Relaxed crystal structures

AgTi6S12 (P-31m), relaxed in r2SCAN+rVV10:
{"group": "P-31m", "cell": {"a": 5.914, "c": 12.034}, "sites": [["Ag", "1a", 0, 0, 0], ["Ti", "2e", 0, 0, 0.2654], ["Ti", "4h", "1/3", "2/3", 0.2627], ["S", "6k", 0.3381, 0, 0.1438], ["S", "6k", 0.6666, 0, 0.379]]}
